Relaxed structures: In0.5625Ga0.4375As/In0.75Al0.25As0.625P0.375 on InP(001)

Each layer is strained to the substrate's lattice, and an alloy is one quasirandom cell.

A superlattice of the two layers (Al5As41Ga11In32P7), relaxed in r2SCAN:
96
Lattice="8.3226 0 0 0 8.3226 0 0 0 35.4632" pbc="T T T"
Ga 4.203 4.204 0.793
In 8.296 4.157 0.817
In 4.198 8.289 0.832
In 8.286 0.001 0.875
As 2.187 4.225 2.206
As 6.149 4.168 2.313
As 2.092 8.243 2.375
As 6.229 0.004 2.482
Ga 2.101 6.177 3.695
Ga 6.227 6.19 3.74
In 2.107 2.132 3.777
Ga 6.214 2.143 3.75
As 0.009 6.137 5.063
As 4.156 6.147 5.091
As 4.277 2.177 5.231
As 8.208 2.185 5.184
Ga 4.196 4.206 6.593
Ga 8.288 4.201 6.579
In 4.196 8.28 6.608
In 8.281 8.285 6.602
As 2.081 4.17 7.888
As 6.242 4.272 8.004
As 2.087 0.011 8.104
As 6.228 8.22 8.22
In 6.224 2.147 9.573
In 2.108 2.16 9.567
In 2.106 6.183 9.56
Ga 6.227 6.18 9.56
As 8.219 6.208 10.962
As 0.007 2.099 11.092
As 4.274 6.125 11.059
As 4.164 2.208 11.188
Ga 4.208 4.211 12.61
In 8.292 4.201 12.606
In 4.199 8.288 12.562
In 8.281 8.271 12.555
As 2.178 4.288 14.011
As 6.158 4.169 14.125
As 2.075 8.2 14.072
As 6.245 0.003 14.185
In 2.081 2.1 15.457
Ga 6.231 2.1 15.509
Ga 2.096 6.227 15.515
Ga 6.229 6.232 15.505
As 4.244 2.087 16.913
As 8.231 2.108 16.927
As 4.176 6.24 16.871
As 8.308 6.217 16.863
In 4.195 8.319 18.443
In 4.195 4.17 18.462
In 8.278 4.181 18.517
In 8.278 8.307 18.46
As 2.104 4.189 20.002
As 2.094 8.297 19.963
As 6.215 0.078 20.081
As 6.206 4.086 20.121
In 2.131 2.066 21.505
Al 6.189 2.066 21.519
In 2.17 6.259 21.594
In 6.164 6.26 21.581
As 8.225 2.056 22.87
As 8.316 6.263 23.02
As 4.256 2.062 23.068
P 4.183 6.263 23.19
Al 4.191 4.185 24.404
In 8.287 0.047 24.526
In 8.278 4.113 24.453
Al 4.185 8.304 24.484
As 2.188 4.165 25.806
P 2.193 8.317 25.801
P 6.115 0.085 25.907
As 6.115 4.069 25.922
In 2.165 2.035 27.301
Al 6.151 2.021 27.296
In 2.116 6.285 27.348
In 6.208 6.285 27.342
As 8.219 2.048 28.652
P 4.27 2.056 28.728
P 4.174 6.253 28.847
P 8.311 6.267 28.778
In 4.205 4.117 30.221
In 8.284 4.163 30.213
In 4.202 0.032 30.26
In 8.284 8.316 30.294
As 2.086 4.15 31.726
As 2.105 -0.001 31.786
As 6.242 4.058 31.849
As 6.217 0.095 31.908
In 2.102 2.097 33.32
Al 6.225 2.098 33.324
In 2.164 6.213 33.323
In 6.183 6.217 33.322
As 8.224 2.065 34.735
As 4.262 2.174 34.825
As 0.004 6.256 34.776
P 4.183 6.148 34.885
